Orthorhombic V5W3Pd4 from first principles

V5W3Pd4 was built from V2Pd (P4/nmm; itself a constructed crystal) by replacing 37.5% of the V by W in an ordered pattern, then rearranging the V and W atoms into a pattern of space group Imm2.

Method
Our DFT code relaxed the cell in r2SCAN, with our DFT code's soft PAW datasets, plane waves to 500 eV, Gaussian smearing of 0.1 eV. That geometry also served for the hybrid HSE06 (our DFT code). A copy was also relaxed with PBEsol (our DFT code).

Computing times, on virtual CPUs of a shared AMD EPYC server
Method | k-points | One run
r2SCAN (our DFT code) | 7×7×7 | 2.6 min on 1 CPU
r2SCAN (GPAW) | 7×7×7 | not given
PBEsol (our DFT code) | 7×7×7 | 1.8 min on 1 CPU
r2SCAN+SOC (our DFT code) | 7×7×7 | 2.8 min on 4 CPUs
TASK (VASP) | 7×7×7 | not given
HISS (our DFT code) | 7×7×7 | 2.1 min on 12 CPUs
HSE06 (our DFT code) | 7×7×7 | 1.8 min on 12 CPUs
One run is the wall time to compute the 12-atom cell from scratch, at fixed geometry with those k-points, plus any analysis of its bands, orbitals and charges, which differs between methods.

HSE06 tends to make a metal's bands too wide and its moments too large, so a GGA is often nearer to measurement. The density of states is a broadened average over interpolated bands, and can be 20% or more from the value at the Fermi level itself. The k-mesh alone can make changes of about 3% in the density of states, so its trend here is hardly resolved. A review of the runs doubts the density of states, as the average over energy may be far from the value at the Fermi level itself, and can even change the other way.

Structure
{"space_group": "Imm2 (No. 44)", "abc_angstrom": [4.349, 4.349, 18.428], "angles": [90, 90, 90], "sites": [["V", "2a", 0, 0, 0.7896], ["W", "2a", 0, 0, 0.2901], ["V", "2b", 0.5, 0, 0.2085], ["W", "2b", 0, 0.5, 0.2071], ["V", "2a", 0, 0, 0.1248], ["V", "2a", 0, 0, 0.6257], ["V", "2b", 0, 0.5, 0.3739], ["W", "2b", 0.5, 0, 0.3725], ["Pd", "2a", 0, 0, 0.9523], ["Pd", "2a", 0, 0, 0.4539], ["Pd", "2b", 0.5, 0, 0.0518], ["Pd", "2b", 0, 0.5, 0.0496]]}

Properties
Method | Formation energy (eV/atom) | Volume per atom (Å³) | Bulk modulus (GPa) | Density of states within 0.4 eV of E_F (states/eV per atom)
r2SCAN | −0.130 | 14.52 | n/a | 0.79
HSE06 | n/a | n/a | n/a | 0.52
PBEsol | −0.130 | 14.26 | 231 | 0.84

It has no band gap in r2SCAN. It has none in HISS or HSE06 either.

Stability
At 0 K, PBEsol finds no imaginary vibration at the zone centre.